Relaxed structures: amorphous Ge19Se76Te5

A learned potential made each cell by melting and quenching, and DFT then relaxed it at 0 K.

A cell of the glass, with its volume free (Ge19Se76Te5), relaxed in r2SCAN+rVV10:
100
Lattice="14.6301 0 0 0 14.6301 0 0 0 14.6301" pbc="T T T"
Se 6.093 1.143 0.015
Se 5.856 13.48 0.2
Se 3.364 10.481 0.341
Se 3.425 4.334 0.488
Ge 3.442 8.121 0.536
Se 8.692 3.947 0.749
Se 1.045 0.907 0.876
Se 12.053 6.499 0.919
Ge 13.418 4.58 1.101
Se 8.531 7.568 1.222
Se 10.994 10.553 1.206
Se 12.29 2.495 1.332
Se 14.195 14.148 2.194
Ge 10.234 6.419 2.445
Ge 9.434 9.322 2.534
Se 8.774 0.037 2.603
Se 0.296 5.456 2.683
Ge 3.306 10.76 2.672
Te 2.203 3.816 2.821
Se 3.535 7.399 2.824
Se 9.537 4.208 2.938
Se 11.619 11.866 3.045
Se 3.787 13 3.216
Se 4.724 1.625 3.306
Se 7.866 10.932 3.306
Se 6.63 2.995 3.558
Se 4.859 9.186 3.566
Se 1.14 10.545 3.663
Ge 9.452 12.651 3.691
Se 10.509 8 4.213
Se 0.2 14.38 4.416
Ge 7.911 1.199 4.471
Te 13.205 2.701 4.608
Ge 1.836 12.639 4.55
Se 6.972 6.438 5.008
Se 11.149 0.26 5.501
Se 4.496 1.132 5.588
Se 4.867 5.603 5.627
Se 0.841 3.056 5.82
Se 11.817 4.487 5.839
Se 6.448 14.431 5.791
Se 13.318 6.298 5.894
Se 9.62 1.979 5.976
Se 9.71 13.004 6.018
Se 6.973 8.516 6.148
Se 1.387 8.345 6.345
Se 2.438 12.398 6.842
Ge 0.272 5.009 7.132
Se 8.83 8.44 7.542
Se 14.228 9.36 7.496
Se 2.002 0.016 7.573
Se 2.083 6.472 7.601
Ge 5.441 4.82 7.811
Se 13.117 0.027 7.945
Se 7.265 3.355 8.118
Se 9.077 4.876 8.369
Se 3.547 3.503 8.5
Se 6.382 12.12 8.832
Se 13.998 4.039 9.108
Se 11.565 6.93 9.085
Ge 8.015 6.878 9.189
Se 5.673 6.657 9.309
Te 0.536 10.929 9.257
Se 11.291 14.323 9.29
Se 0.523 14.613 9.332
Se 10.504 1.941 9.555
Te 4.026 11.485 9.578
Se 11.307 10.456 9.713
Se 7.498 10.478 10.13
Te 13.81 6.271 10.236
Ge 10.796 8.379 10.811
Se 7.255 0.407 10.892
Ge 3.464 3.838 10.86
Se 0.596 9.447 11.318
Se 8.584 7.675 11.388
Se 3.579 0.412 11.524
Ge 9.127 1.737 11.492
Se 2.435 5.873 11.495
Se 11.914 11.811 11.521
Se 2.094 2.217 11.85
Se 5.55 3.763 12.006
Se 8.737 4.056 12.009
Se 4.677 8.556 11.964
Se 4.541 12.247 11.988
Ge 6.136 10.472 12.11
Ge 5.617 1.401 12.306
Se 11.039 4.421 12.46
Ge 13.297 10.175 12.527
Se 11.873 8.293 12.906
Se 10.213 0.821 13.409
Se 0.983 12.543 13.405
Se 14.617 0.023 13.624
Se 14.363 4.201 13.579
Ge 1.778 5.373 13.765
Se 5.276 7.322 13.861
Se 8.008 12.642 14.114
Se 7.309 10.432 14.204
Ge 10.638 2.988 14.329
Se 1.273 7.601 14.352
Se 14.097 11.129 14.554

A cell of the glass, with its volume free (Ge19Se76Te5), relaxed in r2SCAN+rVV10:
100
Lattice="14.5466 0 0 0 14.5466 0 0 0 14.5466" pbc="T T T"
Se 5.629 4.645 0.073
Te 5.206 2.146 0.155
Se 13.27 10.558 0.157
Se 10.431 4.274 0.545
Se 9.61 1.043 0.78
Se 13.527 1.989 0.955
Se 3.711 7.549 1.127
Ge 8.831 5.918 1.231
Se 9.777 13.297 1.195
Se 12.315 8.768 1.512
Se 2.365 3.875 1.644
Ge 4.68 9.688 1.656
Ge 3.63 13.236 1.82
Se 1.648 0.008 1.924
Se 9.574 10.189 2.036
Se 6.766 5.159 2.078
Se 1.741 7.696 2.344
Ge 0.182 3.401 2.488
Se 13.61 5.512 2.55
Se 2.931 11.085 2.493
Se 11.829 13.245 2.464
Ge 11.37 4.784 2.691
Te 7.528 11.464 2.944
Se 10 6.685 3.159
Se 6.226 9.315 3.427
Se 5.27 14.163 3.359
Ge 11.14 11.225 3.528
Se 12.974 9.687 3.568
Se 4.052 3.101 3.653
Se 10.989 2.983 4.188
Se 0.298 2.163 4.498
Se 2.64 7.965 4.543
Se 3.783 0.912 4.598
Se 4.324 6.411 4.723
Ge 12.938 3.133 5.545
Se 13.619 13.143 5.528
Se 10.029 11.586 5.62
Se 3.383 4.457 5.669
Se 13.899 5.233 6.119
Se 11.023 7.588 6.204
Se 6.534 10.904 6.411
Se 7.667 14.291 6.361
Ge 11.511 13.145 6.628
Se 13.88 9.324 6.819
Se 10.578 0.811 6.907
Se 8.171 4.746 6.872
Se 6.353 1.567 7.081
Se 4.734 9.828 7.373
Se 1.284 10.496 7.387
Ge 0.447 12.74 7.437
Se 2.519 13.913 7.369
Se 12.593 1.883 7.519
Ge 12.443 6.335 7.637
Se 9.505 8.335 7.841
Se 5.535 7.668 7.945
Se 1.816 1.491 8.236
Te 2.705 6.128 8.211
Te 7.555 12.454 8.203
Se 7.728 2.944 8.408
Ge 9.095 6.129 8.613
Te 4.868 4.425 8.685
Se 13.825 7.896 8.782
Se 11.766 12.195 8.78
Se 0.881 4.47 8.968
Se 11.178 5.097 9.199
Se 13.755 13.387 9.412
Se 0.693 1.009 10.163
Ge 6.385 7.943 10.217
Se 7.905 6.127 10.64
Se 7.41 9.987 10.564
Se 4.94 11.219 10.734
Se 5.01 1.46 10.812
Se 14.131 10.374 10.829
Se 2.823 12.632 10.753
Se 4.435 3.732 11.148
Se 1.486 4.839 11.249
Se 13.876 6.027 11.48
Se 10.879 8.935 11.817
Se 4.724 7.515 11.866
Se 9.208 13.514 11.916
Se 12.137 1.017 12.006
Se 12.758 3.35 11.993
Ge 1.325 11.454 12.054
Se 8.509 2.694 12.153
Ge 6.581 1.382 12.625
Ge 4.47 9.792 12.571
Se 1.833 1.758 12.732
Ge 13.059 9.366 12.652
Ge 9.97 0.969 12.951
Se 7.103 13.607 12.957
Se -0.001 13.047 13.243
Se 10.653 7.073 13.264
Se 14.045 7.327 13.423
Se 2.275 9.816 13.448
Ge 14.498 3.041 13.61
Se 3.971 13.335 13.977
Se 8.432 7.478 14.057
Ge 1.801 14.321 14.109
Se 1.2 4.939 14.279
Se 5.995 10.367 14.346

A cell of the glass, with its volume free (Ge19Se76Te5), relaxed in r2SCAN+rVV10:
100
Lattice="14.6367 0 0 0 14.6367 0 0 0 14.6367" pbc="T T T"
Ge 14.563 1.887 0
Se 1.046 11.86 0.06
Se 11.586 11.715 0.279
Se 4.667 13.021 0.502
Se 3.776 1.906 0.582
Se 9.308 4.536 0.611
Ge 1.187 9.671 1.013
Se 5.62 3.168 1.349
Se 8.623 0.657 1.523
Ge 7.732 7.442 1.552
Se 8.126 13.002 1.623
Ge 2.748 12.246 1.67
Se 9.691 8.782 1.823
Se 4.528 6.87 1.905
Se 13.699 9.036 1.876
Se 0.304 1.38 2.288
Ge 2.403 2.526 2.404
Se 7.954 5.228 2.44
Se 2.241 4.907 2.495
Se 5.959 8.61 2.589
Se 2.804 10.095 2.693
Te 6.841 1.709 3.031
Se 11.421 5.674 3.421
Se 2.574 13.858 3.401
Se 13.584 4.83 3.765
Ge 8.992 12.591 3.78
Se 11.287 1.918 3.883
Se 11.344 12.751 4.072
Se 8.06 10.453 4.2
Se 4.546 12.869 4.4
Se 3.39 2.215 4.56
Ge 3.427 4.601 4.556
Se 5.609 5.445 5.001
Se 11.832 9.351 5.076
Ge 10.671 0.078 5.248
Ge 12.859 3.086 5.209
Se 8.316 14.312 5.302
Ge 11.266 7.041 5.365
Ge 9.594 9.548 5.794
Se 8.97 7.279 5.99
Se 2.721 7.82 5.994
Se 0.111 1.866 6.064
Se 6.171 3.403 6.247
Se 2.075 5.572 6.281
Se 13.743 14.397 6.328
Se 8.438 3.514 6.404
Se 4.207 13.46 6.586
Se 6.014 9.313 6.7
Se 12.74 6.216 7.034
Se 11.866 4.052 7.212
Se 2.318 12.113 7.222
Se 11.676 0.204 7.399
Se 9.457 10.816 7.775
Se 4.078 8.321 7.855
Ge 7.396 9.934 8.539
Se 6.258 0.749 8.683
Se 8.509 0.108 8.848
Te 8.899 4.441 8.892
Se 12.732 10.03 8.899
Se 3.032 3.874 9.015
Se 1.086 7.716 8.982
Te 1.296 13.624 8.998
Se 0.435 9.92 9.397
Se 6.526 4.747 9.622
Se 0.88 4.431 9.724
Se 3.346 10.67 9.765
Se 6.678 11.66 10.002
Se 11.549 7 10.144
Se 7.601 8.169 10.157
Ge 6.049 2.516 10.292
Se 11.033 1.808 10.709
Se 3.741 2.453 10.854
Se 0.997 6.366 10.997
Ge 11.964 9.174 10.976
Te 3.13 12.972 11.02
Ge 9.03 0.583 11.131
Se 0.097 1.35 11.315
Se 4.006 9.112 11.398
Ge 6.331 9.775 11.383
Se 12.725 12.97 11.372
Se 9.957 10.258 11.622
Se 10.227 5.919 11.762
Ge 12.582 0.59 12.043
Se 7.285 1.803 12.189
Se 13.739 9.354 12.58
Ge 10.94 12.134 12.663
Se 11.578 4.32 12.83
Se 9.155 13.674 12.934
Se 1.228 0.485 13.179
Se 7.699 4.851 13.581
Se 4.531 11.208 13.631
Se 6.779 10.299 13.673
Se 7.272 7.198 13.819
Se 0.463 4.111 13.996
Se 12.306 1.154 14.346
Se 3.983 7.438 14.322
Se 1.648 7.71 14.391
Se 10.775 7.84 14.549
Te 13.023 5.504 14.63
Ge 12.441 9.537 14.56

A cell of the glass, with its volume free (Ge19Se76Te5), relaxed in r2SCAN+rVV10:
100
Lattice="14.6294 0 0 0 14.6294 0 0 0 14.6294" pbc="T T T"
Se 14.38 6.447 0.181
Se 3.415 6.967 0.211
Se 5.459 4.042 0.347
Se 1.23 11.186 0.624
Se 5.534 13.242 0.565
Se 9.625 9.532 0.652
Se 0.42 0.307 1.135
Se 8.982 5.897 1.442
Se 11.741 4.653 1.559
Ge 3.66 5.017 1.617
Se 6.894 6.96 1.696
Se 1.743 3.642 1.887
Se 6.57 11.591 1.88
Te 4.334 0.298 2.034
Ge 0.451 12.817 2.166
Se 1.097 9.494 2.261
Se 10.85 2.654 2.458
Se 4.678 10.395 2.71
Se 12.89 12.153 2.845
Se 6.074 1.861 2.955
Se 14.147 1.339 3.056
Se 11.885 8.53 3.38
Ge 13.706 10.044 3.449
Se 7.497 7.854 3.819
Se 4.146 5.351 3.922
Se 14.163 6.012 3.931
Se 1.803 12.938 4.117
Ge 2.304 3.831 4.197
Ge 5.662 9.161 4.49
Ge 0.999 0.472 4.742
Se 11.619 3.065 4.652
Se 9.023 0.513 4.788
Se 7.76 4.27 4.771
Se 5.663 13.129 4.928
Ge 6.621 0.635 4.961
Se 2.884 1.82 5.342
Ge 13.147 7.695 5.256
Ge 9.438 2.737 5.506
Se 0.492 4.553 5.525
Se 3.665 8.384 5.497
Se 14.497 9.596 5.672
Se 7.07 10.035 6.176
Se 14.121 14.394 6.425
Se 3.316 10.597 6.478
Se 9.995 12.007 6.533
Se 11.943 6.686 7.007
Ge 7.81 4.79 7.101
Se 5.998 1.282 7.176
Ge 5.103 13.691 7.186
Se 13.19 1.704 7.302
Se 12.193 11.81 7.336
Se 2.799 13.44 7.508
Se 9.395 14 7.57
Se 9.418 3.189 7.828
Ge 5.318 10.374 7.775
Se 8.404 6.996 7.86
Se 1.608 6.977 8.065
Se 5.758 4.707 8.347
Se 6.208 12.325 8.795
Te 12.407 7.997 9.148
Se 5.232 8.466 9.226
Ge 14.411 2.051 9.325
Se 1.7 3.461 9.257
Se 0.467 5.518 9.465
Ge 11.337 11.567 9.53
Se 10.316 9.406 9.672
Se 9.162 6.052 9.833
Te 2.807 8.414 9.878
Se 9.574 13.183 9.853
Se 3.936 1.143 9.974
Se 2.77 11.967 9.97
Se 11.167 1.268 10.241
Se 12.64 3.212 10.409
Se 0.086 14.589 10.372
Te 7.083 4.464 10.514
Ge 2.377 14.144 10.8
Se 13.022 11.875 11.229
Se 7.019 0.135 11.611
Se 3.546 4.69 11.611
Ge 4.003 2.376 12.027
Se 3.008 10.994 12.257
Ge 10.244 1.472 12.432
Se 6.52 7.015 12.411
Se 12.451 8.494 12.366
Se 5.368 11.124 12.396
Se 10.799 4.939 12.561
Se 9.002 3.484 13.018
Se 11.952 10.72 12.957
Se 6.067 1.804 13.113
Se 8.762 14.353 13.112
Se 0 8.089 13.188
Se 2.636 14.041 13.185
Se 2.165 1.748 13.331
Se 8.438 10.113 13.342
Ge 4.804 5.691 13.368
Se 14.506 4.49 13.466
Se 12.076 1.454 13.955
Ge 12.312 3.8 14.022
Te 6.107 9.205 13.995
Se 10.219 7.368 14.617

A cell of the glass, with its volume free (Ge19Se76Te5), relaxed in r2SCAN+rVV10:
100
Lattice="14.6736 0 0 0 14.6736 0 0 0 14.6736" pbc="T T T"
Se 0.665 10.955 0.271
Se 7.691 5.824 0.387
Se 9.007 11.59 0.434
Ge 6.65 11.968 0.394
Ge 1.345 0.28 0.558
Se 5.372 3.132 0.711
Se 12.969 6.509 0.69
Se 2.914 6.321 0.835
Se 1.518 2.625 0.942
Se 9.976 0.696 1.056
Se 11.888 14.133 1.736
Se 12.664 2.873 1.947
Ge 3.554 2.644 2.133
Ge 3.962 13.546 2.179
Ge 12.251 5.147 2.509
Se 5.895 12.226 2.633
Se 0.667 14.029 2.683
Se 9.907 5.057 2.956
Se 2.16 12.237 3.002
Se 7.519 8.068 3.081
Se 11.136 8.84 3.154
Se 0.153 9.455 3.331
Se 4.221 0.833 3.499
Se 4.351 9.385 3.621
Se 3.195 4.431 3.679
Se 5.347 5.409 3.787
Ge 9.57 7.221 3.89
Ge 12.076 0.303 3.985
Se 13.69 2.082 3.957
Ge 13.089 8.173 4.303
Se 8.629 14.251 4.258
Se 13.492 5.803 4.394
Se 7.959 10.097 4.396
Se 6.889 3.904 4.669
Se 10.103 1.307 4.84
Se 3.072 7.805 4.773
Se 12.712 12.955 5.129
Se 1.318 9.208 5.407
Ge 5.788 10.062 5.408
Se 4.984 12.233 6.006
Te 8.829 12.576 6.146
Se 0.909 0.567 6.165
Se 9.642 6.944 6.273
Se 13.124 8.713 6.646
Te 10.637 9.186 6.843
Se 3.412 2.908 6.913
Se 7.192 4.393 6.955
Ge 13.777 13.961 6.994
Se 4.924 1.069 7.089
Se 1.076 5.107 7.066
Se 6.04 8.711 7.327
Se 6.697 12.823 7.537
Se 12.04 0.44 8.114
Ge 1.595 1.849 8.063
Ge 6.59 2.384 8.118
Te 3.144 5.999 8.192
Se 8.406 0.861 8.41
Se 2.206 8.418 8.457
Se 14.618 12.344 8.51
Se 0.073 3.599 8.617
Ge 4.329 9.405 8.837
Se 3.886 11.758 9.064
Se 9.755 2.389 9.585
Se 2.349 0.539 9.903
Se 13.316 1.091 9.985
Se 9.314 9.103 9.983
Se 13.113 9.272 9.983
Se 5.838 3.483 10.076
Ge 0.309 14.003 10.185
Se 10.463 5.654 10.322
Se 8.476 6.932 10.344
Se 12.135 11.247 10.728
Se 5.175 8.441 10.852
Se 0.431 9.544 11.176
Se 7.175 11.815 11.224
Se 3.353 11.735 11.379
Te 6.019 1.532 11.682
Ge 9.76 1.627 11.841
Se 12.018 6.555 11.817
Ge 5.326 10.555 11.941
Se 8.711 10.215 11.978
Se 9.97 13.933 12.015
Se 3.213 4.367 12.13
Se 0.26 12.944 12.342
Se 1.235 5.587 12.509
Se 11.73 2.705 12.677
Se 11.693 10.591 12.94
Se 7.931 2.483 13.1
Se 6.205 5.98 13.167
Se 14.324 0.2 13.534
Se 2.189 7.443 13.546
Te 14.014 9.453 13.621
Ge 11.109 6.053 13.939
Ge 4.351 4.917 14.183
Ge 9.028 13.798 14.217
Se 6.675 14.201 14.222
Se 5.328 10.162 14.281
Se 10.534 3.776 14.398
Se 9.239 7.458 14.449
Se 3.396 13.964 14.568

A cell of the glass, with its volume free (Ge19Se76Te5), relaxed in r2SCAN+rVV10:
100
Lattice="14.6786 0 0 0 14.6786 0 0 0 14.6786" pbc="T T T"
Se 11.755 2.918 0.059
Ge 4.833 12.853 0.062
Se 9.943 6.515 0.283
Se 13.894 0.558 0.449
Ge 9.685 1.7 0.432
Se 0.915 13.504 0.551
Se 10.18 14.081 0.678
Se 3.269 11.316 0.856
Se 9.042 8.484 1.204
Ge 11.066 9.786 1.222
Se 1.416 3.277 1.275
Se 13.062 8.467 1.273
Te 6.488 3.144 1.747
Se 7.661 11.538 1.817
Se 5.174 14.447 1.791
Se 12.158 4.107 2.062
Se 4.192 5.386 2.163
Se 6.53 5.692 2.283
Se 8.685 2.183 2.527
Se 11.11 11.457 2.936
Ge 5.905 12.609 3.061
Se 4.089 11.072 3.353
Te 13.625 11.404 3.367
Se 9.827 5.722 3.635
Se 13.462 8.882 3.57
Se 0.165 0.317 3.844
Se 12.083 2.597 3.881
Se 2.483 0.18 4.168
Ge 4.049 4.439 4.363
Se 5.45 2.495 4.578
Se 1.657 7.983 4.657
Se 1.786 3.864 4.775
Se 4.112 7.932 4.887
Se 6.98 13.26 5.054
Ge 10.599 4.032 5.153
Te 8.253 6.952 5.227
Ge 2.432 1.864 5.888
Se 4.667 6.024 6.084
Se 9.39 10.494 6.121
Ge 14.604 14.346 6.106
Te 4.393 10.726 6.159
Se 8.785 2.947 6.25
Se 0.821 6.756 6.43
Se 10.094 8.282 6.425
Se 1.274 12.41 6.42
Se 12.004 5.363 6.523
Se 5.212 13.102 6.615
Se 12.46 13.484 6.694
Se 4.568 2.042 6.843
Se 13.092 9.738 6.769
Se 6.234 9.26 7.373
Se 0.772 1.406 7.513
Ge 13.935 11.793 7.51
Se 8.947 14.132 7.637
Se 12.174 1.816 7.868
Ge 9.799 1.652 7.987
Ge 14.572 8.343 7.995
Se 7.922 10.714 7.977
Se 6.488 4.325 8.363
Se 12.273 4.07 8.513
Se 7.84 6.238 8.665
Se 1.866 9.238 8.919
Se 1.652 5.095 9.292
Se 12.928 7.175 9.292
Se 3.355 12.5 9.382
Se 10.089 13.14 9.434
Se 3.502 6.411 9.924
Se 14 12.085 9.853
Se 8.855 2.439 10.034
Ge 1.484 11.19 10.231
Ge 5.099 4.649 10.276
Se 5.297 9.116 10.709
Te 5.405 11.637 10.651
Se 3.97 2.634 10.841
Ge 8.301 6.162 11.001
Ge 1.963 3.851 11.3
Se 8.701 13.339 11.326
Se 13.935 6.785 11.373
Se 1.062 0.394 11.523
Se 10.419 5.174 11.565
Ge 9.416 0.9 11.746
Se 0.063 2.497 11.703
Se 8.751 8.387 11.73
Se 11.759 0.923 12.1
Se 6.445 5.224 12.143
Se 12.674 8.35 12.603
Se 1.588 10.945 12.604
Se 2.251 8.691 12.723
Ge 10.548 7.215 12.756
Se 4.166 14.03 12.828
Se 4.552 8.816 12.954
Se 2.25 5.443 13.119
Se 8.071 1.96 13.4
Se 12.753 11.914 13.461
Ge 2.094 0.171 13.681
Se 10.705 10.788 13.749
Ge 12.104 14.144 13.998
Se 6.979 11.933 14.24
Se 0.422 4.87 14.419
Se 2.954 2.222 14.598
